Relaxed crystal structures

Sc2TiRh5Al2 (R-3m), relaxed in r2SCAN:
{"group": "R-3m", "cell": {"a": 4.366, "c": 26.911}, "sites": [["Ti", "3a", 0, 0, 0], ["Sc", "6c", 0, 0, 0.2031], ["Al", "6c", 0, 0, 0.399], ["Rh", "6c", 0, 0, 0.096], ["Rh", "6c", 0, 0, 0.303], ["Rh", "3b", 0, 0, 0.5]]}

Sc2Ti2B5C (P-3m1), relaxed in r2SCAN:
{"group": "P-3m1", "cell": {"a": 3.098, "c": 24.846}, "sites": [["Ti", "2c", 0, 0, 0.0638], ["Sc", "2c", 0, 0, 0.2005], ["Ti", "2c", 0, 0, 0.3389], ["Sc", "2d", "1/3", "2/3", 0.562], ["B", "2d", "1/3", "2/3", 0], ["B", "2d", "1/3", "2/3", 0.1286], ["B", "2d", "1/3", "2/3", 0.8714], ["B", "2d", "1/3", "2/3", 0.271], ["B", "2d", "1/3", "2/3", 0.7274], ["C", "2d", "1/3", "2/3", 0.387]]}

Sc2Hf2B5C (P-3m1), relaxed in r2SCAN:
{"group": "P-3m1", "cell": {"a": 3.181, "c": 25.743}, "sites": [["Hf", "2c", 0, 0, 0.0667], ["Sc", "2c", 0, 0, 0.2027], ["Hf", "2c", 0, 0, 0.3401], ["Sc", "2d", "1/3", "2/3", 0.5604], ["B", "2d", "1/3", "2/3", 0], ["B", "2d", "1/3", "2/3", 0.1344], ["B", "2d", "1/3", "2/3", 0.8657], ["B", "2d", "1/3", "2/3", 0.2699], ["B", "2d", "1/3", "2/3", 0.7282], ["C", "2d", "1/3", "2/3", 0.392]]}

Sc2Zr2B5C (P-3m1), relaxed in r2SCAN:
{"group": "P-3m1", "cell": {"a": 3.202, "c": 26.022}, "sites": [["Zr", "2c", 0, 0, 0.0673], ["Sc", "2c", 0, 0, 0.2033], ["Zr", "2c", 0, 0, 0.3404], ["Sc", "2d", "1/3", "2/3", 0.5602], ["B", "2d", "1/3", "2/3", 0], ["B", "2d", "1/3", "2/3", 0.136], ["B", "2d", "1/3", "2/3", 0.8641], ["B", "2d", "1/3", "2/3", 0.2696], ["B", "2d", "1/3", "2/3", 0.7288], ["C", "2d", "1/3", "2/3", 0.3934]]}

Sc2Ti2B5C (R-3m), relaxed in r2SCAN:
{"group": "R-3m", "cell": {"a": 3.098, "c": 74.9}, "sites": [["Ti", "6c", 0, 0, 0.0212], ["Sc", "6c", 0, 0, 0.0665], ["Ti", "6c", 0, 0, 0.1123], ["Sc", "6c", 0, 0, 0.1882], ["B", "6c", 0, 0, 0.3334], ["B", "6c", 0, 0, 0.376], ["B", "6c", 0, 0, 0.2907], ["B", "6c", 0, 0, 0.4232], ["B", "6c", 0, 0, 0.2429], ["C", "6c", 0, 0, 0.4617]]}

Sc2Ti2IrB5 (Cmcm), relaxed in r2SCAN:
{"group": "Cmcm", "cell": {"a": 3.271, "b": 43.995, "c": 3.081}, "sites": [["Ti", "4c", 0, 0.4704, 0.25], ["Ti", "4c", 0, 0.589, 0.25], ["Sc", "4c", 0, 0.349, 0.25], ["Sc", "4c", 0, 0.276, 0.25], ["Ir", "4c", 0, 0.1878, 0.25], ["B", "4c", 0, 0.0099, 0.25], ["B", "4c", 0, 0.0496, 0.25], ["B", "4c", 0, 0.9307, 0.25], ["B", "4c", 0, 0.891, 0.25], ["B", "4c", 0, 0.128, 0.25]]}

Sc2Pt5Be2Al (P4/mbm), relaxed in r2SCAN:
{"group": "P4/mbm", "cell": {"a": 9.212, "c": 3.407}, "sites": [["Sc", "4g", 0.1755, 0.6755, 0], ["Pt", "2c", 0, 0.5, 0.5], ["Pt", "8j", 0.0706, 0.2093, 0.5], ["Al", "2a", 0, 0, 0], ["Be", "4g", 0.3782, 0.8782, 0]]}
